Relaxed structures: Rb2SrSnTe4

Films of Rb2SrSnTe4 were cut with (001) or (100) faces. Each has the bulk's composition, and bare surfaces. Indices refer to the conventional cell of the ordered crystal (I-42m). The in-plane lattice was held at the bulk's, and all atoms relaxed.

The (100) surface of Rb2SrSnTe4 (I-42m), 13.0 Å film, relaxed in HSE06:
24
Lattice="8.9206 0 0 0 8.076 0 0 0 24.8432" pbc="T T F"
Te 2.934 1.726 6.462
Te 5.987 6.35 6.462
Rb 0 0 7.864
Sn 4.46 0 7.974
Rb 0 4.038 8.01
Sr 4.46 4.038 8.16
Te 6.123 1.61 9.55
Te 2.798 6.466 9.55
Te 1.576 2.391 10.836
Te 7.345 5.685 10.836
Sr 0 0 12.422
Rb 4.46 0 12.422
Sn 0 4.038 12.422
Rb 4.46 4.038 12.422
Te 7.345 2.391 14.007
Te 1.576 5.685 14.007
Te 2.798 1.61 15.293
Te 6.123 6.466 15.293
Sr 4.46 4.038 16.683
Rb 0 4.038 16.833
Sn 4.46 0 16.869
Rb 0 0 16.979
Te 5.987 1.726 18.381
Te 2.934 6.35 18.381

The (100) surface of Rb2SrSnTe4 (I-42m), 13.0 Å film, relaxed in PBEsol:
24
Lattice="8.6666 0 0 0 7.9583 0 0 0 24.8432" pbc="T T F"
Te 2.9 1.769 6.636
Te 5.767 6.189 6.636
Rb 0 0 7.884
Rb 0 3.979 8.024
Sn 4.333 0 8.191
Sr 4.333 3.979 8.49
Te 6.077 1.569 9.747
Te 2.59 6.389 9.747
Te 1.577 2.347 10.792
Te 7.09 5.611 10.792
Sr 0 0 12.422
Rb 4.333 0 12.422
Sn 0 3.979 12.422
Rb 4.333 3.979 12.422
Te 7.09 2.347 14.052
Te 1.577 5.611 14.052
Te 2.59 1.569 15.096
Te 6.077 6.389 15.096
Sr 4.333 3.979 16.353
Sn 4.333 0 16.652
Rb 0 3.979 16.819
Rb 0 0 16.959
Te 5.767 1.769 18.207
Te 2.9 6.189 18.207

The (100) surface of Rb2SrSnTe4 (I-42m), 13.0 Å film, relaxed in r2SCAN:
24
Lattice="8.8801 0 0 0 8.077 0 0 0 24.8432" pbc="T T F"
Te 2.938 1.747 6.49
Te 5.942 6.33 6.49
Rb 0 0 7.867
Sn 4.44 0 8.018
Rb 0 4.039 7.982
Sr 4.44 4.039 8.25
Te 6.131 1.605 9.598
Te 2.749 6.472 9.598
Te 1.582 2.389 10.818
Te 7.298 5.688 10.818
Sr 0 0 12.422
Rb 4.44 0 12.422
Sn 0 4.039 12.422
Rb 4.44 4.039 12.422
Te 7.298 2.389 14.025
Te 1.582 5.688 14.025
Te 2.749 1.605 15.245
Te 6.131 6.472 15.245
Sr 4.44 4.039 16.593
Sn 4.44 0 16.825
Rb 0 4.039 16.861
Rb 0 0 16.976
Te 5.942 1.747 18.353
Te 2.938 6.33 18.353
